Relaxed structures: R-3m Bi2Te3(0001) on R-3m NaScO2(10-14)

6 cells of Bi2Te3(0001) on 5 of NaScO2(10-14), with [1-210] along [04-4-1]; the film is strained by +3.3% and −1.4% in the plane and −1.0% along its normal. The learned potential PET-MAD placed the film on the substrate, for up to three pairs of terminations. DFT then relaxed up to 6 Å on each side of the interface, with the rest of the substrate held and the rest of the film rigid, and the same atoms of each slab alone.

The interface (36 Bi, 40 Na, 80 O, 40 Sc and 54 Te atoms), relaxed in r2SCAN+rVV10:
250
Lattice="-6.31 6.4756 0 -9.465 -6.4756 0 0 0 60.48" pbc="T T F"
Na -11.042 -4.264 6.541
Na -7.887 -4.264 6.541
Na -11.042 2.211 6.541
Na -7.887 2.211 6.541
Na -4.732 2.211 6.541
O -12.622 -2.422 6.577
O -9.467 -2.422 6.577
O -6.312 -2.422 6.577
O -9.467 4.053 6.577
O -6.312 4.053 6.577
O -9.464 -6.125 6.799
Sc -14.199 -1.126 6.771
Sc -11.044 -1.126 6.771
Sc -7.889 -1.126 6.771
Sc -4.734 -1.126 6.771
O -12.619 0.351 6.799
O -9.464 0.351 6.799
O -6.309 0.351 6.799
O -3.154 0.351 6.799
Sc -7.889 5.35 6.771
O -14.198 -0.934 8.796
O -11.043 -0.934 8.796
O -7.888 -0.934 8.796
O -4.733 -0.934 8.796
O -1.578 -0.934 8.796
Sc -9.466 -5.953 8.89
Na -12.621 -2.761 8.928
Na -9.466 -2.761 8.928
Na -6.311 -2.761 8.928
Sc -12.621 0.523 8.89
Sc -9.466 0.523 8.89
Sc -6.311 0.523 8.89
Sc -3.156 0.523 8.89
Na -9.466 3.714 8.928
Na -6.311 3.714 8.928
O -11.042 -4.559 9.048
O -7.887 -4.559 9.048
O -11.042 1.916 9.048
O -7.887 1.916 9.048
O -4.732 1.916 9.048
O -9.465 -5.878 11.033
O -12.62 0.598 11.033
O -9.465 0.598 11.033
O -6.31 0.598 11.033
O -3.155 0.598 11.033
Sc -11.043 -4.448 11.161
Sc -7.888 -4.448 11.161
Na -14.197 -1.21 11.161
Na -11.043 -1.21 11.161
Na -7.888 -1.21 11.161
Na -4.732 -1.21 11.161
Sc -11.043 2.028 11.161
Sc -7.888 2.028 11.161
Sc -4.733 2.028 11.161
Na -7.888 5.265 11.161
O -12.62 -3.018 11.29
O -9.465 -3.018 11.29
O -6.31 -3.018 11.29
O -9.465 3.458 11.29
O -6.31 3.458 11.29
O -11.043 -4.341 13.292
O -7.888 -4.341 13.292
O -11.043 2.135 13.292
O -7.888 2.135 13.292
O -4.733 2.135 13.292
Na -9.465 -6.149 13.42
Sc -12.62 -2.911 13.42
Sc -9.465 -2.911 13.42
Sc -6.31 -2.911 13.42
Na -12.62 0.327 13.42
Na -9.465 0.327 13.42
Na -6.31 0.327 13.42
Na -3.155 0.327 13.42
Sc -9.465 3.565 13.42
Sc -6.31 3.565 13.42
O -14.197 -1.481 13.549
O -11.043 -1.481 13.549
O -7.888 -1.481 13.549
O -4.733 -1.481 13.549
O -7.888 4.995 13.549
O -12.62 -2.804 15.55
O -9.465 -2.804 15.55
O -6.31 -2.804 15.55
O -9.465 3.672 15.55
O -6.31 3.672 15.55
Na -11.043 -4.612 15.679
Na -7.887 -4.612 15.679
Sc -14.197 -1.374 15.679
Sc -11.043 -1.374 15.679
Sc -7.888 -1.374 15.679
Sc -4.733 -1.374 15.679
Na -11.043 1.864 15.679
Na -7.888 1.864 15.679
Na -4.733 1.864 15.679
Sc -7.888 5.102 15.679
O -9.465 -6.419 15.807
O -12.62 0.056 15.807
O -9.465 0.056 15.807
O -6.31 0.056 15.807
O -3.155 0.056 15.807
O -14.197 -1.266 17.809
O -11.043 -1.266 17.809
O -7.888 -1.266 17.809
O -4.733 -1.267 17.809
O -7.888 5.209 17.809
Sc -9.465 -6.316 17.936
Na -12.62 -3.087 17.948
Na -9.466 -3.087 17.945
Na -6.31 -3.088 17.944
Sc -12.62 0.16 17.937
Sc -9.466 0.16 17.937
Sc -6.31 0.162 17.937
Sc -3.155 0.162 17.937
Na -9.465 3.388 17.945
Na -6.31 3.389 17.947
O -7.887 -4.902 18.075
O -11.042 1.574 18.079
O -7.888 1.575 18.078
O -4.733 1.576 18.079
O -1.577 1.575 18.077
O -9.464 -6.223 20.061
O -12.619 0.253 20.064
O -9.466 0.255 20.065
O -6.312 0.257 20.062
O -3.155 0.255 20.063
Sc -11.042 -4.826 20.224
Sc -7.888 -4.827 20.217
Na -14.193 -1.544 20.189
Na -11.043 -1.543 20.195
Na -7.892 -1.539 20.182
Na -4.732 -1.54 20.176
Sc -11.042 1.647 20.224
Sc -7.89 1.649 20.222
Sc -4.731 1.649 20.226
Na -7.889 4.936 20.185
O -9.466 -3.369 20.323
O -6.311 -3.37 20.317
O -9.466 3.107 20.321
O -6.31 3.109 20.328
O -3.154 3.104 20.335
O -11.03 -4.677 22.308
O -7.881 -4.671 22.301
Sc -6.313 -3.19 22.344
O -11.045 1.821 22.317
O -7.896 1.819 22.31
O -4.741 1.806 22.314
Sc -12.617 -3.207 22.376
Sc -9.461 -3.197 22.358
Sc -9.468 3.288 22.354
Sc -6.312 3.279 22.356
O -7.888 -1.882 22.528
O -4.743 -1.87 22.511
Na -6.307 -0.043 22.543
O -7.889 4.591 22.543
O -4.725 4.581 22.549
Na -6.312 6.445 22.549
O -11.04 -1.901 22.556
Na -12.628 -0.04 22.56
Na -9.461 -0.036 22.594
Na -3.155 -0.038 22.577
Te -8.16 -3.519 25.638
Te -3.937 -2.455 25.634
Te -2.913 1.908 25.637
Te -6.059 5.122 25.632
Te -11.308 -0.263 25.657
Te -7.117 0.812 25.658
Bi -10.606 -2.749 27.34
Bi -6.416 -1.646 27.338
Bi -2.153 -0.637 27.331
Bi -13.77 0.484 27.336
Bi -5.325 2.627 27.341
Bi -9.588 1.595 27.355
Te -9.899 -5.223 29.36
Te -13.042 -1.993 29.36
Te -8.825 -0.931 29.358
Te -4.651 0.182 29.356
Te -11.996 2.326 29.362
Te -7.796 3.435 29.362
Bi -8.134 -3.362 31.389
Bi -3.927 -2.283 31.389
Bi -11.289 -0.124 31.389
Bi -7.082 0.955 31.389
Bi -2.875 2.035 31.389
Bi -6.03 5.272 31.389
Te -10.579 -2.615 33.083
Te -6.372 -1.536 33.083
Te -2.165 -0.456 33.083
Te -13.734 0.623 33.083
Te -9.527 1.702 33.083
Te -5.32 2.781 33.083
Te -9.903 -5.229 36.069
Te -13.058 -1.992 36.069
Te -8.851 -0.912 36.069
Te -4.644 0.167 36.069
Te -12.006 2.325 36.069
Te -7.799 3.405 36.069
Bi -8.143 -3.401 37.766
Bi -3.936 -2.322 37.766
Bi -11.297 -0.163 37.766
Bi -7.091 0.916 37.766
Bi -2.884 1.995 37.766
Bi -6.039 5.233 37.766
Te -10.591 -2.663 39.786
Te -6.385 -1.583 39.786
Te -2.178 -0.504 39.786
Te -13.746 0.575 39.786
Te -9.54 1.654 39.786
Te -5.333 2.734 39.786
Bi -9.886 -5.161 41.807
Bi -13.042 -1.923 41.807
Bi -8.835 -0.843 41.807
Bi -4.628 0.236 41.807
Bi -11.99 2.394 41.807
Bi -7.783 3.474 41.807
Te -8.125 -3.334 43.502
Te -3.918 -2.255 43.502
Te -11.28 -0.097 43.502
Te -7.073 0.983 43.502
Te -2.867 2.062 43.502
Te -6.022 5.3 43.502
Te -10.604 -2.711 46.488
Te -6.397 -1.632 46.488
Te -2.19 -0.553 46.488
Te -13.759 0.527 46.488
Te -9.552 1.606 46.488
Te -5.345 2.685 46.488
Bi -9.895 -5.2 48.184
Bi -13.05 -1.962 48.184
Bi -8.844 -0.883 48.184
Bi -4.637 0.196 48.184
Bi -11.999 2.355 48.184
Bi -7.792 3.434 48.184
Te -8.133 -3.349 50.198
Te -3.927 -2.27 50.198
Te -11.288 -0.111 50.198
Te -7.082 0.968 50.198
Te -2.875 2.047 50.198
Te -6.03 5.285 50.198
Bi -10.582 -2.58 52.249
Bi -6.376 -1.501 52.249
Bi -2.169 -0.421 52.249
Bi -13.737 0.658 52.249
Bi -9.531 1.737 52.249
Bi -5.324 2.816 52.249
Te -9.871 -5.059 53.933
Te -13.026 -1.821 53.933
Te -8.82 -0.742 53.933
Te -4.613 0.337 53.933
Te -11.975 2.496 53.933
Te -7.768 3.575 53.933

The strained slab of R-3m Bi2Te3(0001) alone (36 Bi and 54 Te atoms), relaxed in r2SCAN+rVV10:
90
Lattice="-6.31 6.4756 0 -9.465 -6.4756 0 0 0 43.2" pbc="T T F"
Te -8.163 -3.498 7.461
Te -3.957 -2.419 7.462
Te -11.319 -0.261 7.461
Te -7.111 0.819 7.462
Te -2.905 1.898 7.46
Te -6.059 5.136 7.461
Bi -10.608 -2.742 9.146
Bi -6.402 -1.662 9.146
Bi -2.194 -0.582 9.146
Bi -13.763 0.496 9.146
Bi -9.556 1.575 9.146
Bi -5.349 2.655 9.146
Te -9.897 -5.212 11.172
Te -13.052 -1.974 11.172
Te -8.845 -0.895 11.172
Te -4.638 0.184 11.172
Te -12.001 2.342 11.172
Te -7.793 3.422 11.172
Bi -8.137 -3.352 13.2
Bi -3.931 -2.273 13.2
Bi -11.292 -0.115 13.2
Bi -7.085 0.965 13.2
Bi -2.879 2.044 13.2
Bi -6.034 5.282 13.2
Te -10.582 -2.606 14.894
Te -6.375 -1.526 14.894
Te -2.169 -0.447 14.894
Te -13.737 0.632 14.894
Te -9.53 1.712 14.894
Te -5.324 2.791 14.894
Te -9.906 -5.22 17.881
Te -13.061 -1.982 17.881
Te -8.854 -0.903 17.881
Te -4.648 0.176 17.881
Te -12.009 2.335 17.881
Te -7.803 3.414 17.881
Bi -8.146 -3.392 19.577
Bi -3.939 -2.312 19.577
Bi -11.301 -0.154 19.577
Bi -7.094 0.925 19.577
Bi -2.888 2.005 19.577
Bi -6.043 5.242 19.577
Te -10.595 -2.653 21.597
Te -6.388 -1.574 21.597
Te -2.181 -0.495 21.597
Te -13.75 0.585 21.597
Te -9.543 1.664 21.597
Te -5.336 2.743 21.597
Bi -9.89 -5.151 23.618
Bi -13.045 -1.913 23.618
Bi -8.838 -0.834 23.618
Bi -4.632 0.245 23.618
Bi -11.993 2.404 23.618
Bi -7.787 3.483 23.618
Te -8.128 -3.325 25.313
Te -3.922 -2.246 25.313
Te -11.283 -0.087 25.313
Te -7.077 0.992 25.313
Te -2.87 2.071 25.313
Te -6.025 5.309 25.313
Te -10.607 -2.702 28.299
Te -6.401 -1.623 28.299
Te -2.194 -0.543 28.299
Te -13.762 0.536 28.299
Te -9.556 1.615 28.299
Te -5.349 2.695 28.299
Bi -9.899 -5.191 29.995
Bi -13.054 -1.953 29.995
Bi -8.847 -0.874 29.995
Bi -4.64 0.206 29.995
Bi -12.002 2.364 29.995
Bi -7.795 3.443 29.995
Te -8.137 -3.34 32.009
Te -3.93 -2.26 32.009
Te -11.292 -0.102 32.009
Te -7.085 0.978 32.009
Te -2.878 2.057 32.009
Te -6.034 5.295 32.009
Bi -10.586 -2.571 34.06
Bi -6.379 -1.491 34.06
Bi -2.172 -0.412 34.06
Bi -13.741 0.667 34.06
Bi -9.534 1.746 34.06
Bi -5.327 2.826 34.06
Te -9.875 -5.05 35.744
Te -13.03 -1.812 35.744
Te -8.823 -0.733 35.744
Te -4.617 0.346 35.744
Te -11.978 2.505 35.744
Te -7.772 3.584 35.744
